Relaxed point defects in CuCl (Pa-3)

Each is one defect in a periodic cell, named by the atoms that it adds and removes. Nearby atoms may have rearranged, and its site needn't be the most stable one. Unless it was free, the lattice is the bulk crystal's, which may come from another functional.

One interstitial H atom (Cl32Cu32H, charge +1), relaxed in r2SCAN:
65
Lattice="6.5132 -6.5132 -6.5132 6.5132 6.5132 -6.5132 6.5132 -6.5132 6.5132" pbc="T T T"
Cu 12.278 -2.449 -10.549
Cu 13.81 -4.036 -8.988
Cl 10.786 -2.229 -8.775
Cl 11.965 0.968 -8.776
Cl 8.755 -5.477 -7.489
Cl 15.279 -5.47 -7.521
Cl 14.059 -2.234 -7.545
Cl 8.747 1.008 -7.545
Cu 10.561 -4.009 -7.323
Cu 12.266 -0.805 -7.298
Cu 10.543 2.463 -7.296
Cu 9.009 -2.237 -5.967
Cu 7.203 -5.831 -5.84
Cu 8.936 4.011 -5.766
Cu 13.801 -5.729 -5.732
Cu 7.309 0.771 -5.742
Cl 5.554 -4.28 -5.478
Cl 11.978 -4.297 -5.488
Cl 10.834 -1.013 -5.474
Cl 5.52 2.245 -5.467
Cl 7.554 -7.483 -4.287
Cl 14.038 -7.54 -4.296
Cl 15.279 -4.283 -4.303
Cl 7.538 -1.047 -4.3
Cl 8.735 2.243 -4.285
Cl 8.862 -4.154 -4.168
Cu 17.057 -5.756 -4.083
Cu 12.358 -2.486 -4.11
Cu 10.529 0.818 -4.05
Cu 10.803 -5.977 -4.011
Cu 5.708 -2.467 -4.012
Cu 4.05 0.778 -4.031
H 9.682 -3.358 -3.366
Cu 9.024 -7.324 -2.481
Cu 15.492 -7.299 -2.495
Cu 13.852 -4.052 -2.506
Cu 2.484 -0.755 -2.455
Cu 8.936 -0.683 -2.498
Cu 7.103 -4.022 -2.295
Cl 10.707 -2.33 -2.332
Cl 10.799 -8.778 -2.243
Cl 12.022 -5.472 -2.192
Cl 4.257 -2.244 -2.232
Cl 5.496 1.028 -2.232
Cl 11.991 0.972 -2.246
Cl 13.989 -8.782 -1.085
Cl 8.74 -5.491 -1.058
Cl 14.001 -2.244 -1.052
Cl 7.559 -2.202 -1.025
Cu 10.581 -10.554 -0.751
Cu 12.224 -7.3 -0.763
Cu 5.737 -0.77 -0.805
Cu 12.211 -0.818 -0.817
Cu 10.541 -4.103 -0.679
Cu 8.995 -8.981 0.773
Cu 7.302 -5.723 0.763
Cu 8.982 -2.498 0.806
Cl 10.795 -7.537 1.028
Cl 5.495 -4.287 1.008
Cl 4.246 -1.077 0.955
Cl 10.786 -1.044 0.973
Cl 7.566 -7.512 2.24
Cl 8.757 -4.297 2.235
Cu 5.731 -2.486 2.465
Cu 7.278 -4.096 4.003

One interstitial H atom (Cl32Cu32H, charge -1), loosely relaxed in r2SCAN:
65
Lattice="6.5132 -6.5132 -6.5132 6.5132 6.5132 -6.5132 6.5132 -6.5132 6.5132" pbc="T T T"
Cl 13.986 -1.113 -10.811
Cl 10.776 -2.242 -8.82
Cl 11.938 0.971 -8.712
Cl 8.757 0.898 -7.555
Cl 13.912 -2.323 -7.459
Cu 12.181 -0.821 -7.27
Cu 10.489 2.427 -7.158
Cu 10.28 -3.729 -6.952
H 8.858 -3.01 -6.808
Cu 7.857 -4.147 -6.133
Cu 13.75 -5.603 -5.866
Cu 15.469 -2.502 -5.764
Cu 7.26 0.701 -5.817
Cu 8.93 4.082 -5.692
Cl 5.609 -4.262 -5.531
Cl 11.935 -4.3 -5.481
Cu 9.036 -2.092 -5.52
Cl 10.914 -0.84 -5.347
Cl 14.121 -7.414 -4.544
Cl 15.35 -4.289 -4.285
Cl 14.024 -1.099 -4.253
Cl 8.675 2.171 -4.324
Cl 7.483 -1.039 -4.237
Cu 17.126 -5.806 -4.103
Cu 5.745 3.965 -4.05
Cu 10.458 -5.914 -4.018
Cu 12.228 -2.559 -4.011
Cu 4.032 0.737 -3.963
Cl 8.721 -4.49 -3.945
Cu 5.729 -2.607 -3.947
Cu 10.522 0.931 -3.884
Cu 12.376 -9.051 -3.829
Cu 15.491 -7.36 -2.643
Cu 8.765 -7.288 -2.474
Cu 13.836 -4.154 -2.526
Cu 7.251 2.446 -2.496
Cu 8.991 -0.785 -2.447
Cl 10.47 -8.83 -2.251
Cl 11.966 -5.494 -2.268
Cu 7.215 -4.128 -2.291
Cl 10.699 -2.353 -2.269
Cl 4.306 -2.328 -2.175
Cl 12.017 0.922 -2.156
Cl 5.49 0.989 -2.207
Cl 13.567 -8.58 -1.741
Cl 2.296 0.759 -1.098
Cl 8.783 1.031 -1.057
Cl 14.022 -2.399 -1.025
Cl 7.525 -2.265 -1.022
Cl 8.714 -5.623 -0.85
Cu 12.198 -1.028 -0.939
Cu 11.939 -7.262 -0.786
Cu 5.707 -0.767 -0.753
Cu 10.589 -10.525 -0.72
Cu 10.48 -4.118 -0.744
Cu 9.01 -2.522 0.803
Cu 7.209 -5.751 0.902
Cl 10.826 -1.052 0.936
Cl 11.98 -4.359 1.017
Cl 10.767 -7.594 1.094
Cl 5.519 -4.2 1.104
Cl 4.302 -1.114 1.062
Cl 8.774 -4.309 2.261
Cu 9.018 -7.481 3.97
Cu 7.405 -4.248 4.186

One interstitial H atom (Cl32Cu32H, atomic moments summing to 0.9 μB), relaxed in r2SCAN:
65
Lattice="6.5132 -6.5132 -6.5132 6.5132 6.5132 -6.5132 6.5132 -6.5132 6.5132" pbc="T T T"
Cl 14.015 -1.083 -10.787
Cl 10.762 -2.243 -8.792
Cl 11.938 0.973 -8.732
Cl 13.98 -2.325 -7.477
Cl 8.724 0.953 -7.539
Cu 10.448 -4.113 -7.324
Cu 17.048 -4.059 -7.254
Cu 12.238 -0.841 -7.324
Cu 10.479 2.438 -7.247
H 9.383 -3.215 -6.453
Cu 7.851 -3.93 -6.341
Cu 13.822 -5.735 -5.763
Cu 7.212 0.754 -5.788
Cu 15.472 -2.513 -5.711
Cu 8.89 4.053 -5.719
Cl 5.591 -4.258 -5.554
Cl 11.998 -4.356 -5.461
Cl 10.877 -0.85 -5.436
Cu 9.31 -2.396 -5.02
Cl 14.014 -7.533 -4.343
Cl 15.313 -4.327 -4.282
Cl 13.979 -1.083 -4.28
Cl 7.464 -1.044 -4.288
Cl 8.677 2.183 -4.31
Cu 17.11 -5.793 -4.086
Cu 12.177 -8.958 -4.008
Cu 10.473 -5.85 -4.008
Cl 8.67 -4.429 -4.037
Cu 5.681 -2.569 -4.004
Cu 12.18 -2.56 -4.041
Cu 5.745 4.042 -4.045
Cu 10.526 0.906 -3.945
Cu 8.844 -7.347 -2.463
Cu 15.477 -7.336 -2.529
Cu 13.82 -4.136 -2.508
Cu 8.954 -0.796 -2.505
Cu 7.258 2.454 -2.501
Cl 10.641 -8.807 -2.253
Cu 7.198 -4.102 -2.312
Cl 10.709 -2.312 -2.25
Cl 11.949 -5.503 -2.242
Cl 4.287 -2.29 -2.204
Cl 5.431 1.032 -2.192
Cl 11.988 0.967 -2.204
Cl 13.796 -8.643 -1.261
Cl 2.194 0.799 -1.128
Cl 13.988 -2.348 -1.04
Cl 7.514 -2.238 -1.02
Cl 8.739 1.002 -1.043
Cl 8.712 -5.582 -0.938
Cu 12.17 -0.94 -0.893
Cu 12.011 -7.275 -0.776
Cu 5.714 -0.782 -0.756
Cu 10.49 -4.096 -0.734
Cu 7.217 -5.759 0.825
Cu 8.983 -2.493 0.794
Cl 5.481 -4.233 1.024
Cl 4.225 -1.06 1.006
Cl 10.781 -1.04 0.963
Cl 10.735 -7.57 1.077
Cl 11.944 -4.319 1.054
Cl 8.712 -4.293 2.24
Cu 10.482 -5.771 2.519
Cu 8.964 -7.489 3.958
Cu 7.23 -4.074 3.998
